Relaxed surfaces of V3AlC2 (P63/mmc)

Miller indices refer to the conventional cell with roughly a = 2.9 Å, c = 17.9 Å. A slab's termination, or an adsorbate's site, needn't be the most stable one. Unless it was free, the lattice is the bulk crystal's, which may come from another functional.

A (20-23) slab (18 Al, 36 C and 54 V atoms), relaxed in r2SCAN with the first 57 atoms held:
108
Lattice="2.9052 0 0 1.4526 36.5076 0 0 0 28.6779" pbc="T T F"
Al 1.453 12.585 11.588
V 1.453 28.638 11.551
C 2.905 9.252 11.741
C 2.905 34.085 11.845
C 2.905 18.336 11.946
V 2.905 26.21 11.896
C 1.453 6.661 12.05
Al 2.905 3.328 12.203
V 1.453 23.783 12.24
V 1.453 32.866 12.445
V 1.453 16.953 12.511
V 1.453 1.04 12.577
V 1.453 10.124 12.782
Al 2.905 30.579 12.819
C 1.453 27.246 12.972
V 2.905 7.696 13.126
C 2.905 15.571 13.076
C 1.453 36.329 13.177
C 2.905 24.654 13.281
Al 1.453 21.322 13.434
V 1.453 5.269 13.471
V 1.453 14.352 13.676
V 2.905 34.947 13.742
V 2.905 19.034 13.808
Al 2.905 12.065 14.049
V 2.905 28.118 14.013
C 1.453 8.732 14.202
C 1.453 33.565 14.307
C 1.453 17.816 14.408
V 1.453 25.69 14.357
C 2.905 6.141 14.512
Al 1.453 2.808 14.665
V 2.905 23.263 14.701
V 2.905 32.346 14.907
V 2.905 0.52 15.039
V 2.905 16.433 14.973
V 2.905 9.604 15.244
Al 1.453 30.058 15.28
C 2.905 26.726 15.433
C 1.453 15.051 15.538
V 1.453 7.176 15.588
C 2.905 35.809 15.638
C 1.453 24.134 15.743
V 2.905 4.749 15.932
Al 2.905 20.802 15.896
V 2.905 13.832 16.137
V 1.453 34.427 16.203
V 1.453 18.514 16.269
Al 1.453 11.545 16.511
V 1.453 27.597 16.475
C 2.905 8.212 16.664
V 2.905 25.17 16.819
C 2.905 33.044 16.768
C 2.905 17.295 16.869
C 1.453 5.62 16.974
Al 2.905 2.288 17.127
V 1.453 22.742 17.163
Al 2.905 4.326 7.441
V 1.453 24.84 7.593
V 1.453 2.048 7.885
C 2.905 0.77 8.161
C 2.905 25.859 8.317
Al 1.453 22.245 8.551
V 1.453 6.235 8.761
V 2.905 36.012 8.928
V 2.905 20.006 9.071
C 1.453 34.557 9.295
C 1.453 18.746 9.377
C 2.905 7.288 9.538
V 1.453 26.702 9.568
V 2.905 24.314 9.744
Al 1.453 3.816 9.84
V 2.905 33.444 9.987
V 2.905 1.539 10.13
V 2.905 17.492 10.157
Al 1.453 31.159 10.357
C 1.453 16.032 10.515
C 2.905 27.857 10.461
C 1.453 0.304 10.721
V 1.453 8.141 10.768
C 1.453 25.191 10.825
V 2.905 5.779 11.012
Al 2.905 21.867 10.982
V 2.905 14.925 11.215
V 1.453 19.554 11.329
V 1.453 35.465 11.325
V 1.453 15.886 17.305
V 1.453 31.826 17.387
V 2.905 36.464 17.496
V 1.453 9.1 17.742
Al 2.905 29.51 17.734
V 2.905 6.72 17.917
C 1.453 26.181 17.889
C 2.905 14.639 18.101
C 1.453 35.35 18.191
C 2.905 23.493 18.25
V 1.453 13.386 18.415
V 2.905 33.89 18.553
Al 2.905 11.156 18.944
V 2.905 27.056 18.969
C 1.453 7.556 19.173
V 1.453 24.674 19.153
C 1.453 32.637 19.336
V 2.905 31.374 19.639
V 2.905 8.568 19.904
Al 1.453 29.13 20.164
C 2.905 25.509 20.397
V 1.453 26.539 21.117

A (10-18) slab (14 Al, 28 C and 42 V atoms), relaxed in r2SCAN:
84
Lattice="2.9052 0 0 0 26.9089 0 0 0 25.7993" pbc="T T F"
V 0 9.176 7.34
C 1.453 10.447 7.396
V 0 2.21 7.544
C 0 0.367 7.609
Al 0 5.103 7.9
V 0 11.848 7.965
Al 0 18.712 7.965
C 1.453 13.316 8.074
C 0 23.34 8.113
V 0 25.333 8.138
V 0 21.484 8.444
V 0 14.502 8.592
V 1.453 7.158 8.942
V 1.453 0.594 8.975
C 0 8.503 9.146
Al 1.453 16.718 9.391
C 1.453 25.525 9.426
Al 1.453 3.266 9.575
V 1.453 9.952 9.562
C 1.453 21.414 9.731
V 1.453 23.491 9.652
C 0 11.405 9.885
V 1.453 12.764 10.118
V 1.453 19.421 10.082
V 0 5.282 10.663
C 1.453 6.628 10.836
V 0 25.616 10.804
C 0 23.657 11.116
Al 0 1.395 11.235
V 0 8.083 11.198
Al 0 14.849 11.188
V 0 21.573 11.269
C 0 19.498 11.42
C 1.453 9.532 11.559
V 0 17.52 11.689
V 0 10.881 11.796
V 1.453 3.414 12.335
V 1.453 23.71 12.463
C 0 4.757 12.557
Al 1.453 12.93 12.828
C 1.453 21.743 12.751
V 1.453 6.207 12.9
V 1.453 19.662 12.9
C 1.453 17.581 13.049
Al 1.453 26.394 12.972
C 0 7.658 13.242
V 1.453 15.614 13.336
V 1.453 9 13.464
V 0 1.534 14.003
V 0 21.804 14.111
C 1.453 2.883 14.241
C 0 19.825 14.379
V 0 17.751 14.531
V 0 4.332 14.601
Al 0 11.019 14.565
Al 0 24.475 14.612
C 0 15.666 14.683
C 1.453 5.787 14.963
V 0 13.708 14.995
V 0 7.132 15.137
V 1.453 19.902 15.717
V 1.453 26.559 15.682
C 0 1.01 15.914
V 1.453 15.833 16.147
C 1.453 17.91 16.068
V 1.453 2.462 16.237
Al 1.453 9.148 16.224
C 1.453 13.799 16.373
Al 1.453 22.605 16.408
C 0 3.912 16.653
V 1.453 11.821 16.824
V 1.453 5.257 16.857
V 0 24.821 17.207
V 0 17.84 17.356
V 0 13.991 17.662
C 0 15.984 17.687
C 1.453 26.008 17.726
V 0 0.567 17.835
Al 0 20.611 17.834
Al 0 7.312 17.899
C 0 12.048 18.19
V 0 10.204 18.255
C 1.453 1.967 18.403
V 0 3.239 18.459

A (10-13) slab (10 Al, 20 C and 30 V atoms), relaxed in r2SCAN with the first 29 atoms held:
60
Lattice="2.9052 0 0 1.4526 19.3889 0 0 0 28.7139" pbc="T T F"
V 2.905 13.675 11.529
V 1.453 3.818 11.915
V 2.905 6.266 12.039
V 1.453 8.715 12.164
Al 1.453 1.174 12.619
V 1.453 18.246 12.55
C 2.905 16.936 12.907
C 2.905 4.475 13.103
V 1.453 15.471 13.198
C 1.453 7.078 13.293
C 2.905 14.006 13.49
Al 2.905 10.379 13.778
V 1.453 12.696 13.846
V 2.905 2.838 14.233
V 1.453 5.287 14.357
V 2.905 7.736 14.481
Al 2.905 0.195 14.936
V 2.905 17.267 14.868
C 1.453 15.956 15.224
C 1.453 3.496 15.421
V 2.905 14.492 15.516
C 2.905 6.099 15.611
C 1.453 13.027 15.807
Al 1.453 9.4 16.095
V 2.905 11.716 16.164
V 1.453 1.859 16.55
V 2.905 4.307 16.674
V 1.453 6.756 16.799
V 1.453 16.287 17.185
V 1.453 5.744 7.555
Al 1.453 3.02 8.001
V 2.905 0.727 8.097
C 2.905 18.819 8.145
C 2.905 6.607 8.461
V 1.453 17.458 8.678
C 2.905 15.947 8.761
V 1.453 14.769 9.25
V 2.905 4.819 9.568
V 1.453 7.195 9.849
V 2.905 19.228 10.222
Al 2.905 2.181 10.319
C 1.453 17.902 10.593
C 1.453 5.471 10.795
C 2.905 8.158 10.946
V 2.905 16.458 10.927
C 1.453 14.989 11.157
Al 1.453 11.421 11.411
Al 2.905 18.573 17.243
C 2.905 15.036 17.638
V 1.453 13.523 17.721
C 2.905 2.42 17.774
C 1.453 5.101 17.905
C 2.905 12.129 18.24
V 1.453 10.83 18.308
Al 2.905 8.496 18.462
V 1.453 3.381 18.868
V 2.905 5.758 19.113
C 2.905 3.989 20.26
Al 1.453 7.493 20.621
V 1.453 4.871 21.143

A (10-14) slab (10 Al, 20 C and 30 V atoms), relaxed in r2SCAN:
60
Lattice="2.9052 0 0 0 20.4998 0 0 0 25.0369" pbc="T T F"
C 1.453 8.251 7.296
V 0 4.103 7.798
C 0 18.23 7.91
V 1.453 19.526 8.011
Al 0 11.752 8.13
Al 0 1.337 8.186
V 1.453 6.586 8.204
C 0 15.305 8.173
V 0 8.906 8.297
V 1.453 16.799 8.267
V 1.453 14.035 8.492
C 1.453 4.607 8.921
C 0 7.206 9.412
V 1.453 2.842 9.958
V 0 18.395 10.015
Al 1.453 10.452 10.22
C 1.453 17.034 10.215
V 0 5.277 10.313
Al 1.453 0.188 10.399
C 1.453 14.093 10.449
V 0 15.564 10.381
V 1.453 7.729 10.691
V 0 12.738 10.67
C 0 3.398 11.192
C 1.453 5.968 11.625
V 0 1.65 12.16
V 1.453 17.166 12.199
C 0 15.816 12.401
V 1.453 4.074 12.518
Al 0 9.205 12.477
V 1.453 14.324 12.518
C 0 12.832 12.636
Al 0 19.443 12.56
V 1.453 11.482 12.837
V 0 6.498 12.877
C 1.453 2.18 13.412
C 0 4.75 13.845
V 1.453 0.419 14.346
V 0 15.91 14.366
Al 1.453 7.96 14.638
C 1.453 14.555 14.588
V 0 2.871 14.724
V 0 13.084 14.656
C 1.453 11.614 14.822
Al 1.453 18.196 14.817
V 0 10.253 15.022
V 1.453 5.306 15.079
C 0 0.942 15.625
C 1.453 3.541 16.116
V 1.453 14.613 16.544
V 0 19.742 16.74
V 1.453 1.562 16.833
V 1.453 11.849 16.77
Al 0 6.811 16.851
C 0 13.343 16.864
Al 0 16.896 16.907
V 1.453 9.122 17.026
C 0 10.417 17.127
V 0 4.045 17.239
C 1.453 20.397 17.741

A (10-15) slab (10 Al, 20 C and 30 V atoms), relaxed in r2SCAN with the first 24 atoms held:
60
Lattice="2.9052 0 0 1.4526 21.8452 0 0 0 24.5204" pbc="T T F"
V 2.905 7.3 10.41
Al 1.453 12.399 10.924
C 2.905 5.324 11.07
V 1.453 9.667 11.051
C 1.453 16.005 11.412
V 2.905 17.499 11.438
V 2.905 20.348 11.394
V 2.905 14.649 11.483
C 1.453 18.992 11.464
V 2.905 3.485 11.826
C 1.453 7.828 11.807
Al 2.905 0.752 11.953
V 1.453 5.852 12.467
Al 2.905 10.951 12.981
C 1.453 3.875 13.126
V 2.905 8.218 13.108
V 1.453 13.2 13.54
C 2.905 14.556 13.469
V 1.453 16.05 13.495
C 2.905 17.543 13.521
V 1.453 18.899 13.451
V 1.453 2.036 13.883
C 2.905 6.379 13.864
Al 2.905 21.149 14.01
C 2.905 0.015 7.224
C 1.453 18.915 7.207
V 2.905 17.659 7.428
V 2.905 20.413 7.444
V 1.453 1.297 7.457
C 1.453 10.569 7.734
V 2.905 6.393 7.784
Al 2.905 3.589 7.858
V 1.453 8.818 8.453
V 2.905 11.112 8.8
Al 2.905 13.923 8.84
C 1.453 6.777 8.954
C 2.905 17.461 9.339
V 1.453 21.804 9.337
V 1.453 16.097 9.443
V 1.453 18.948 9.428
C 2.905 20.43 9.41
C 2.905 9.301 9.723
V 1.453 4.908 9.78
Al 1.453 2.215 9.934
V 2.905 4.415 14.521
V 1.453 6.788 15.123
Al 1.453 9.549 15.132
C 2.905 2.412 15.21
V 2.905 11.869 15.441
V 2.905 14.607 15.445
V 2.905 17.388 15.485
C 1.453 13.144 15.659
C 1.453 16.09 15.68
C 1.453 4.942 15.991
Al 1.453 19.643 16.038
V 2.905 0.603 16.135
V 1.453 2.898 16.476
Al 2.905 7.981 16.995
C 1.453 1.146 17.2
V 2.905 5.301 17.179

A (10-16) slab (12 Al, 24 C and 36 V atoms), relaxed in r2SCAN with the first 26 atoms held:
72
Lattice="2.9052 0 0 0 23.3847 0 0 0 25.7255" pbc="T T F"
C 1.453 23.305 10.759
V 0 4.248 11.123
Al 0 6.981 11.237
Al 1.453 18.674 11.237
V 1.453 21.407 11.351
C 0 2.35 11.715
V 1.453 9.173 11.991
C 0 10.53 12.041
V 0 0.323 12.198
V 1.453 12.015 12.198
C 0 13.501 12.355
V 1.453 14.858 12.404
C 0 21.681 12.681
V 1.453 2.624 13.045
Al 1.453 5.357 13.159
Al 0 17.049 13.159
V 0 19.783 13.272
C 1.453 0.725 13.636
V 0 7.549 13.913
C 1.453 8.906 13.962
V 0 10.391 14.119
V 1.453 22.084 14.119
C 1.453 11.876 14.277
V 0 13.234 14.326
C 1.453 20.057 14.603
V 0 1 14.966
V 0 7.334 7.439
Al 0 10.217 7.441
V 1.453 1.314 7.548
Al 1.453 22.011 7.487
C 0 5.53 7.817
C 0 13.78 8.099
V 1.453 12.474 8.186
C 0 16.715 8.374
V 0 3.652 8.458
V 1.453 15.234 8.464
V 1.453 17.965 8.703
C 0 1.558 8.767
V 1.453 5.896 9.141
Al 0 20.265 9.199
Al 1.453 8.62 9.314
V 0 23.022 9.466
C 1.453 3.977 9.771
V 0 10.792 10.092
C 1.453 12.162 10.119
V 1.453 1.956 10.262
V 0 13.628 10.316
C 1.453 15.103 10.429
V 0 16.479 10.474
Al 0 3.714 15.05
Al 1.453 15.388 15.197
V 1.453 18.156 15.192
C 0 22.479 15.598
V 1.453 5.919 15.834
C 0 7.295 15.882
V 1.453 8.778 15.997
V 0 20.459 16.004
C 0 10.258 16.207
V 1.453 11.623 16.233
C 0 18.44 16.55
V 1.453 22.635 16.878
Al 1.453 2.167 17.024
Al 0 13.736 17.053
V 0 16.586 17.4
C 1.453 20.859 17.492
V 0 4.429 17.586
V 0 7.138 17.842
V 1.453 18.881 17.782
C 1.453 5.68 17.939
V 0 9.872 18.094
C 1.453 8.608 18.215
C 1.453 17.083 18.483
